Relaxed structures from a DFT study of the reaction AlMe2* → AlMe* + Me* (further dissociation; following AlMe3 → AlMe2* + Me*; the grafted Al is bonded to three Rh of the surface) on bare Rh(111)

They can include metastable forms and reference structures, such as a clean host or a free molecule. Learned potentials proposed many of the starting structures, and made any amorphous part.

A slab (AlC3H9Rh64, net moment 1.6 μB), relaxed in r2SCAN+rVV10 with the first 32 atoms held:
77
Lattice="10.7142 0 0 -5.3571 9.2788 0 0 0 22.5" pbc="T T F"
Rh 0 1.546 6
Rh 2.679 1.546 6
Rh 5.357 1.546 6
Rh 8.036 1.546 6
Rh -1.339 3.866 6
Rh 1.339 3.866 6
Rh 4.018 3.866 6
Rh 6.696 3.866 6
Rh -2.679 6.186 6
Rh 0 6.186 6
Rh 2.679 6.186 6
Rh 5.357 6.186 6
Rh -4.018 8.506 6
Rh -1.339 8.506 6
Rh 1.339 8.506 6
Rh 4.018 8.506 6
Rh 1.339 0.773 8.187
Rh 4.018 0.773 8.187
Rh 6.696 0.773 8.187
Rh 9.375 0.773 8.187
Rh 0 3.093 8.187
Rh 2.679 3.093 8.187
Rh 5.357 3.093 8.187
Rh 8.036 3.093 8.187
Rh -1.339 5.413 8.187
Rh 1.339 5.413 8.187
Rh 4.018 5.413 8.187
Rh 6.696 5.413 8.187
Rh -2.679 7.732 8.187
Rh 0 7.732 8.187
Rh 2.679 7.732 8.187
Rh 5.357 7.732 8.187
Rh 2.693 0.002 10.345
Rh 8.027 0.01 10.327
Rh 1.341 2.317 10.338
Rh 4.018 2.305 10.339
Rh 9.363 2.318 10.341
Rh -0.001 4.65 10.341
Rh 5.355 4.636 10.334
Rh 8.029 4.642 10.338
Rh -4.016 6.961 10.33
Rh 1.331 6.959 10.328
Rh 4.016 6.959 10.337
Rh 5.351 0.005 10.383
Rh 6.679 2.304 10.351
Rh 2.693 4.634 10.37
Rh -1.332 6.982 10.355
Rh -5.355 9.275 10.35
Rh 8.041 1.546 12.505
Rh -0.02 1.554 12.499
Rh 2.63 1.553 12.474
Rh -1.339 3.865 12.495
Rh 1.315 3.874 12.498
Rh 3.995 3.876 12.546
Rh 6.732 3.885 12.475
Rh -2.676 6.165 12.479
Rh 0.004 6.179 12.502
Rh 2.677 6.192 12.498
Rh 5.356 6.199 12.483
Rh -4.042 8.514 12.496
Rh 1.378 8.483 12.494
Rh 4.007 8.506 12.498
Rh 5.334 1.619 12.679
Rh -1.401 8.484 12.7
C 4.767 2.694 14.417
H 4.253 3.733 14.371
Al 0.192 9.176 14.448
H -3.253 8.278 14.595
C -2.155 8.397 14.69
H 4.056 2.145 15.043
H 5.661 2.933 15.002
H -1.811 7.519 15.245
H 3.305 0.007 15.327
C 0.588 9.227 16.352
H 6.957 0.33 16.507
H 0.546 8.222 16.782
H 5.255 0.58 16.916

A slab (AlC3H9Rh64, net moment 1.6 μB), relaxed in r2SCAN+rVV10 with the first 32 atoms held:
77
Lattice="10.7142 0 0 -5.3571 9.2788 0 0 0 22.5" pbc="T T F"
Rh 0 1.546 6
Rh 2.679 1.546 6
Rh 5.357 1.546 6
Rh 8.036 1.546 6
Rh -1.339 3.866 6
Rh 1.339 3.866 6
Rh 4.018 3.866 6
Rh 6.696 3.866 6
Rh -2.679 6.186 6
Rh 0 6.186 6
Rh 2.679 6.186 6
Rh 5.357 6.186 6
Rh -4.018 8.506 6
Rh -1.339 8.506 6
Rh 1.339 8.506 6
Rh 4.018 8.506 6
Rh 1.339 0.773 8.187
Rh 4.018 0.773 8.187
Rh 6.696 0.773 8.187
Rh 9.375 0.773 8.187
Rh 0 3.093 8.187
Rh 2.679 3.093 8.187
Rh 5.357 3.093 8.187
Rh 8.036 3.093 8.187
Rh -1.339 5.413 8.187
Rh 1.339 5.413 8.187
Rh 4.018 5.413 8.187
Rh 6.696 5.413 8.187
Rh -2.679 7.732 8.187
Rh 0 7.732 8.187
Rh 2.679 7.732 8.187
Rh 5.357 7.732 8.187
Rh 0.002 0 10.337
Rh 2.685 -0.001 10.326
Rh 8.034 0.003 10.329
Rh -1.339 2.319 10.341
Rh 1.347 2.33 10.327
Rh 0.011 4.638 10.342
Rh 5.358 4.625 10.338
Rh 8.032 4.635 10.34
Rh -1.339 6.969 10.34
Rh 1.345 6.961 10.339
Rh 4.02 6.955 10.335
Rh 5.35 0.022 10.357
Rh 4.022 2.324 10.383
Rh 6.68 2.319 10.352
Rh 2.695 4.625 10.351
Rh 6.682 6.952 10.37
Rh 0.007 1.547 12.497
Rh 2.638 1.523 12.494
Rh 8.06 1.551 12.483
Rh -1.321 3.87 12.499
Rh 1.333 3.866 12.505
Rh 6.746 3.864 12.48
Rh -2.656 6.192 12.498
Rh -0.001 6.186 12.495
Rh 2.642 6.207 12.477
Rh 5.381 6.195 12.545
Rh -4.017 8.511 12.497
Rh -1.346 8.498 12.498
Rh 1.339 8.496 12.482
Rh 4.016 8.522 12.484
Rh 5.402 1.527 12.707
Rh 4.042 3.941 12.669
C 4.606 4.998 14.417
H 5.123 6.035 14.374
Al 3.803 2.243 14.464
H 6.901 0.96 14.716
C 5.876 1.341 14.806
H 5.319 4.446 15.039
H 3.713 5.235 15.005
H 5.333 0.579 15.38
H 5.972 2.249 15.417
C 3.21 2.41 16.31
H 2.24 2.911 16.346
H 3.087 1.424 16.767
H 3.91 2.976 16.93

A slab (AlC3H9Rh64, net moment 1.8 μB), relaxed in r2SCAN+rVV10 with the first 32 atoms held:
77
Lattice="10.7142 0 0 -5.3571 9.2788 0 0 0 22.5" pbc="T T F"
Rh 0 1.546 6
Rh 2.679 1.546 6
Rh 5.357 1.546 6
Rh 8.036 1.546 6
Rh -1.339 3.866 6
Rh 1.339 3.866 6
Rh 4.018 3.866 6
Rh 6.696 3.866 6
Rh -2.679 6.186 6
Rh 0 6.186 6
Rh 2.679 6.186 6
Rh 5.357 6.186 6
Rh -4.018 8.506 6
Rh -1.339 8.506 6
Rh 1.339 8.506 6
Rh 4.018 8.506 6
Rh 1.339 0.773 8.187
Rh 4.018 0.773 8.187
Rh 6.696 0.773 8.187
Rh 9.375 0.773 8.187
Rh 0 3.093 8.187
Rh 2.679 3.093 8.187
Rh 5.357 3.093 8.187
Rh 8.036 3.093 8.187
Rh -1.339 5.413 8.187
Rh 1.339 5.413 8.187
Rh 4.018 5.413 8.187
Rh 6.696 5.413 8.187
Rh -2.679 7.732 8.187
Rh 0 7.732 8.187
Rh 2.679 7.732 8.187
Rh 5.357 7.732 8.187
Rh 2.681 0.002 10.329
Rh 10.71 0 10.336
Rh 1.344 2.319 10.342
Rh 9.367 2.325 10.331
Rh -0.006 4.634 10.343
Rh 2.683 4.635 10.342
Rh 5.351 4.631 10.329
Rh 8.035 4.63 10.331
Rh -1.341 6.962 10.342
Rh 4.016 6.957 10.34
Rh 2.668 9.274 10.322
Rh 5.362 0.015 10.358
Rh 4.036 2.324 10.381
Rh 6.688 2.317 10.367
Rh 6.685 6.949 10.357
Rh 1.343 6.96 10.363
Rh -0.002 1.545 12.5
Rh 2.661 1.545 12.487
Rh 8.076 1.511 12.509
Rh -1.342 3.866 12.506
Rh 1.305 3.851 12.494
Rh 4.003 3.865 12.532
Rh 6.707 3.899 12.507
Rh -2.679 6.182 12.499
Rh -0.01 6.179 12.498
Rh 2.66 6.196 12.538
Rh 5.369 6.198 12.536
Rh -4.017 8.508 12.489
Rh -1.346 8.488 12.487
Rh 1.345 8.494 12.495
Rh 4.023 8.534 12.491
Rh 5.328 1.519 12.728
C 3.982 5.453 14.178
Al 6.917 2.415 14.436
H 3.961 4.428 14.609
H 3.105 5.986 14.61
H 4.886 5.956 14.593
H 3.994 0.613 14.745
C 4.919 1.199 14.806
H 5.623 0.57 15.367
H 4.669 2.082 15.407
C 7.366 2.75 16.302
H 8.277 3.35 16.357
H 7.542 1.818 16.845
H 6.572 3.293 16.82

A slab (AlC3H9Rh64, net moment 1.6 μB), relaxed in r2SCAN+rVV10 with the first 32 atoms held:
77
Lattice="10.7142 0 0 -5.3571 9.2788 0 0 0 22.5" pbc="T T F"
Rh 0 1.546 6
Rh 2.679 1.546 6
Rh 5.357 1.546 6
Rh 8.036 1.546 6
Rh -1.339 3.866 6
Rh 1.339 3.866 6
Rh 4.018 3.866 6
Rh 6.696 3.866 6
Rh -2.679 6.186 6
Rh 0 6.186 6
Rh 2.679 6.186 6
Rh 5.357 6.186 6
Rh -4.018 8.506 6
Rh -1.339 8.506 6
Rh 1.339 8.506 6
Rh 4.018 8.506 6
Rh 1.339 0.773 8.187
Rh 4.018 0.773 8.187
Rh 6.696 0.773 8.187
Rh 9.375 0.773 8.187
Rh 0 3.093 8.187
Rh 2.679 3.093 8.187
Rh 5.357 3.093 8.187
Rh 8.036 3.093 8.187
Rh -1.339 5.413 8.187
Rh 1.339 5.413 8.187
Rh 4.018 5.413 8.187
Rh 6.696 5.413 8.187
Rh -2.679 7.732 8.187
Rh 0 7.732 8.187
Rh 2.679 7.732 8.187
Rh 5.357 7.732 8.187
Rh 0.002 0 10.337
Rh 8.034 0.002 10.329
Rh -1.339 2.319 10.341
Rh 1.347 2.33 10.327
Rh 0.01 4.638 10.342
Rh 5.357 4.625 10.339
Rh 8.032 4.635 10.34
Rh -1.339 6.969 10.34
Rh 1.344 6.961 10.339
Rh 4.02 6.955 10.335
Rh -2.672 9.278 10.326
Rh 5.35 0.022 10.357
Rh 4.022 2.324 10.384
Rh 6.679 2.318 10.352
Rh 2.694 4.625 10.35
Rh 6.682 6.952 10.37
Rh 0.007 1.547 12.498
Rh 2.638 1.524 12.494
Rh 8.06 1.55 12.483
Rh -1.322 3.87 12.499
Rh 1.334 3.866 12.504
Rh 6.745 3.862 12.479
Rh -2.656 6.191 12.498
Rh -0.001 6.185 12.495
Rh 2.642 6.206 12.475
Rh 5.382 6.195 12.547
Rh -4.016 8.511 12.498
Rh -1.346 8.497 12.497
Rh 1.34 8.495 12.483
Rh 4.017 8.521 12.484
Rh 5.401 1.525 12.706
Rh 4.041 3.94 12.669
C 4.599 5.005 14.416
H 5.119 6.041 14.374
Al 3.803 2.242 14.464
H 6.88 0.933 14.717
C 5.87 1.349 14.81
H 5.307 4.454 15.044
H 3.703 5.245 14.996
H 5.311 0.613 15.402
H 5.998 2.265 15.402
C 3.199 2.426 16.306
H 2.272 3.005 16.334
H 2.986 1.447 16.743
H 3.932 2.923 16.946

A slab (AlC3H9Rh64, net moment 1.6 μB), relaxed in r2SCAN+rVV10 with the first 32 atoms held:
77
Lattice="10.7142 0 0 -5.3571 9.2788 0 0 0 22.5" pbc="T T F"
Rh 0 1.546 6
Rh 2.679 1.546 6
Rh 5.357 1.546 6
Rh 8.036 1.546 6
Rh -1.339 3.866 6
Rh 1.339 3.866 6
Rh 4.018 3.866 6
Rh 6.696 3.866 6
Rh -2.679 6.186 6
Rh 0 6.186 6
Rh 2.679 6.186 6
Rh 5.357 6.186 6
Rh -4.018 8.506 6
Rh -1.339 8.506 6
Rh 1.339 8.506 6
Rh 4.018 8.506 6
Rh 1.339 0.773 8.187
Rh 4.018 0.773 8.187
Rh 6.696 0.773 8.187
Rh 9.375 0.773 8.187
Rh 0 3.093 8.187
Rh 2.679 3.093 8.187
Rh 5.357 3.093 8.187
Rh 8.036 3.093 8.187
Rh -1.339 5.413 8.187
Rh 1.339 5.413 8.187
Rh 4.018 5.413 8.187
Rh 6.696 5.413 8.187
Rh -2.679 7.732 8.187
Rh 0 7.732 8.187
Rh 2.679 7.732 8.187
Rh 5.357 7.732 8.187
Rh 0.003 0.004 10.335
Rh 5.344 0.001 10.327
Rh 8.035 0.002 10.336
Rh 1.351 2.327 10.339
Rh 6.694 2.326 10.326
Rh 0.006 4.638 10.34
Rh 8.026 4.635 10.34
Rh -1.343 6.969 10.342
Rh 1.34 6.96 10.341
Rh 4.017 6.957 10.329
Rh 6.692 6.963 10.339
Rh 2.683 0.021 10.351
Rh -1.326 2.311 10.37
Rh 4.012 2.321 10.383
Rh 2.688 4.626 10.352
Rh 5.341 4.622 10.357
Rh 5.397 1.523 12.495
Rh 8.03 1.545 12.497
Rh -0.02 1.563 12.547
Rh -1.356 3.883 12.498
Rh 1.317 3.91 12.48
Rh 6.707 3.865 12.497
Rh -2.678 6.185 12.496
Rh -0.013 6.199 12.499
Rh 2.663 6.204 12.483
Rh 5.366 6.192 12.483
Rh -4.017 8.463 12.475
Rh -1.336 8.501 12.504
Rh 1.335 8.511 12.498
Rh 4.005 8.496 12.484
Rh 2.602 1.53 12.668
Rh 4.013 3.915 12.706
H 0.244 1.414 14.374
C 1.401 1.482 14.415
Al 4.193 2.169 14.464
H 3.836 5.501 14.715
C 3.937 4.413 14.807
H 1.641 0.586 14.996
H 1.526 2.371 15.043
H 3.059 4.095 15.385
H 4.84 4.264 15.413
H 4.247 0.471 16.346
C 4.322 1.56 16.309
H 5.289 1.836 16.738
H 3.542 1.978 16.951

A slab (AlC3H9Rh64, net moment 1.8 μB), relaxed in r2SCAN+rVV10 with the first 32 atoms held:
77
Lattice="10.7142 0 0 -5.3571 9.2788 0 0 0 22.5" pbc="T T F"
Rh 0 1.546 6
Rh 2.679 1.546 6
Rh 5.357 1.546 6
Rh 8.036 1.546 6
Rh -1.339 3.866 6
Rh 1.339 3.866 6
Rh 4.018 3.866 6
Rh 6.696 3.866 6
Rh -2.679 6.186 6
Rh 0 6.186 6
Rh 2.679 6.186 6
Rh 5.357 6.186 6
Rh -4.018 8.506 6
Rh -1.339 8.506 6
Rh 1.339 8.506 6
Rh 4.018 8.506 6
Rh 1.339 0.773 8.187
Rh 4.018 0.773 8.187
Rh 6.696 0.773 8.187
Rh 9.375 0.773 8.187
Rh 0 3.093 8.187
Rh 2.679 3.093 8.187
Rh 5.357 3.093 8.187
Rh 8.036 3.093 8.187
Rh -1.339 5.413 8.187
Rh 1.339 5.413 8.187
Rh 4.018 5.413 8.187
Rh 6.696 5.413 8.187
Rh -2.679 7.732 8.187
Rh 0 7.732 8.187
Rh 2.679 7.732 8.187
Rh 5.357 7.732 8.187
Rh -0.001 0 10.336
Rh 8.033 0.003 10.334
Rh 1.342 2.327 10.329
Rh 6.683 2.325 10.339
Rh 0.01 4.634 10.34
Rh 2.695 4.622 10.35
Rh 5.356 4.626 10.338
Rh 8.032 4.638 10.335
Rh -1.339 6.97 10.34
Rh 1.345 6.963 10.337
Rh 4.019 6.956 10.334
Rh -2.671 9.278 10.329
Rh 5.349 0.024 10.351
Rh 4.025 2.324 10.385
Rh 9.364 2.31 10.368
Rh 6.683 6.955 10.368
Rh 0.006 1.546 12.498
Rh 2.638 1.523 12.492
Rh 8.054 1.559 12.546
Rh -1.315 3.882 12.496
Rh 1.334 3.866 12.506
Rh 6.743 3.893 12.469
Rh -2.653 6.198 12.496
Rh 0 6.186 12.493
Rh 2.643 6.2 12.474
Rh 5.379 6.195 12.546
Rh -4.015 8.511 12.498
Rh -1.342 8.501 12.506
Rh 1.334 8.469 12.474
Rh 4.024 8.509 12.482
Rh 5.428 1.532 12.689
Rh 4.04 3.937 12.683
H 7.809 1.412 14.374
C 6.654 1.502 14.419
Al 3.794 2.2 14.435
C 4.604 5.013 14.42
H 5.133 6.044 14.377
H 6.404 0.621 15.017
H 6.538 2.404 15.028
H 3.709 5.261 14.998
H 5.303 4.453 15.051
C 3.742 2.191 16.38
H 3.488 1.193 16.745
H 2.975 2.88 16.742
H 4.694 2.48 16.832

A slab (AlC3H9Rh64, net moment 1.8 μB), relaxed in r2SCAN+rVV10 with the first 32 atoms held:
77
Lattice="10.7142 0 0 -5.3571 9.2788 0 0 0 22.5" pbc="T T F"
Rh 0 1.546 6
Rh 2.679 1.546 6
Rh 5.357 1.546 6
Rh 8.036 1.546 6
Rh -1.339 3.866 6
Rh 1.339 3.866 6
Rh 4.018 3.866 6
Rh 6.696 3.866 6
Rh -2.679 6.186 6
Rh 0 6.186 6
Rh 2.679 6.186 6
Rh 5.357 6.186 6
Rh -4.018 8.506 6
Rh -1.339 8.506 6
Rh 1.339 8.506 6
Rh 4.018 8.506 6
Rh 1.339 0.773 8.187
Rh 4.018 0.773 8.187
Rh 6.696 0.773 8.187
Rh 9.375 0.773 8.187
Rh 0 3.093 8.187
Rh 2.679 3.093 8.187
Rh 5.357 3.093 8.187
Rh 8.036 3.093 8.187
Rh -1.339 5.413 8.187
Rh 1.339 5.413 8.187
Rh 4.018 5.413 8.187
Rh 6.696 5.413 8.187
Rh -2.679 7.732 8.187
Rh 0 7.732 8.187
Rh 2.679 7.732 8.187
Rh 5.357 7.732 8.187
Rh -0.001 0 10.336
Rh 2.686 -0.001 10.329
Rh 8.034 0.003 10.334
Rh 1.342 2.327 10.329
Rh 6.685 2.326 10.338
Rh 0.011 4.634 10.34
Rh 2.695 4.621 10.35
Rh 5.356 4.626 10.338
Rh 8.033 4.638 10.336
Rh -1.338 6.971 10.34
Rh 1.346 6.963 10.336
Rh 4.019 6.956 10.334
Rh 5.35 0.023 10.35
Rh 4.025 2.324 10.384
Rh 9.364 2.31 10.368
Rh 6.683 6.955 10.369
Rh 0.006 1.546 12.498
Rh 2.638 1.523 12.492
Rh 8.055 1.561 12.548
Rh -1.315 3.882 12.496
Rh 1.335 3.866 12.506
Rh 6.743 3.893 12.469
Rh -2.652 6.199 12.496
Rh 0 6.186 12.493
Rh 2.644 6.199 12.474
Rh 5.379 6.196 12.547
Rh -4.015 8.511 12.498
Rh -1.342 8.501 12.507
Rh 1.334 8.468 12.473
Rh 4.023 8.509 12.482
Rh 5.43 1.531 12.684
Rh 4.041 3.936 12.685
H 7.801 1.418 14.377
C 6.644 1.493 14.421
Al 3.803 2.19 14.434
C 4.62 5.006 14.421
H 5.119 6.051 14.376
H 6.403 0.604 15.011
H 6.52 2.388 15.04
H 5.343 4.455 15.032
H 3.73 5.23 15.017
C 3.754 2.166 16.379
H 2.807 2.578 16.735
H 3.827 1.141 16.751
H 4.561 2.745 16.833

A slab (AlC3H9Rh64, net moment 1.9 μB), relaxed in r2SCAN+rVV10 with the first 32 atoms held:
77
Lattice="10.7142 0 0 -5.3571 9.2788 0 0 0 22.5" pbc="T T F"
Rh 0 1.546 6
Rh 2.679 1.546 6
Rh 5.357 1.546 6
Rh 8.036 1.546 6
Rh -1.339 3.866 6
Rh 1.339 3.866 6
Rh 4.018 3.866 6
Rh 6.696 3.866 6
Rh -2.679 6.186 6
Rh 0 6.186 6
Rh 2.679 6.186 6
Rh 5.357 6.186 6
Rh -4.018 8.506 6
Rh -1.339 8.506 6
Rh 1.339 8.506 6
Rh 4.018 8.506 6
Rh 1.339 0.773 8.187
Rh 4.018 0.773 8.187
Rh 6.696 0.773 8.187
Rh 9.375 0.773 8.187
Rh 0 3.093 8.187
Rh 2.679 3.093 8.187
Rh 5.357 3.093 8.187
Rh 8.036 3.093 8.187
Rh -1.339 5.413 8.187
Rh 1.339 5.413 8.187
Rh 4.018 5.413 8.187
Rh 6.696 5.413 8.187
Rh -2.679 7.732 8.187
Rh 0 7.732 8.187
Rh 2.679 7.732 8.187
Rh 5.357 7.732 8.187
Rh 0.004 0 10.341
Rh 2.684 0.003 10.343
Rh 5.351 0.004 10.343
Rh -1.34 2.32 10.34
Rh 1.333 2.325 10.319
Rh 6.699 2.323 10.326
Rh 2.681 4.637 10.338
Rh 8.035 4.637 10.341
Rh -1.34 6.95 10.318
Rh 4.018 6.959 10.333
Rh 8.03 0.009 10.361
Rh 4.019 2.324 10.367
Rh -0.007 4.634 10.362
Rh 5.361 4.631 10.361
Rh 1.346 6.959 10.358
Rh 6.69 6.956 10.36
Rh 0.031 1.529 12.489
Rh 5.362 1.542 12.525
Rh 8.037 1.528 12.533
Rh 2.65 1.56 12.532
Rh 1.321 3.849 12.49
Rh -1.32 3.876 12.538
Rh 4.014 3.857 12.549
Rh 6.711 3.858 12.525
Rh -2.672 6.217 12.489
Rh -0.002 6.191 12.493
Rh 2.664 6.196 12.53
Rh 5.371 6.199 12.532
Rh -4.016 8.507 12.515
Rh -1.336 8.468 12.532
Rh 1.337 8.502 12.513
Rh 4.022 8.532 12.49
C 8.053 3.098 14.173
C 4.005 5.441 14.176
Al 4.001 0.742 14.414
H 8.056 2.066 14.593
H -1.768 3.612 14.598
H 7.165 3.609 14.607
H 4.002 4.426 14.629
H 3.114 5.968 14.589
H 4.894 5.969 14.592
C 4.027 0.789 16.363
H 4.965 0.383 16.749
H 3.922 1.813 16.732
H 3.206 0.197 16.774
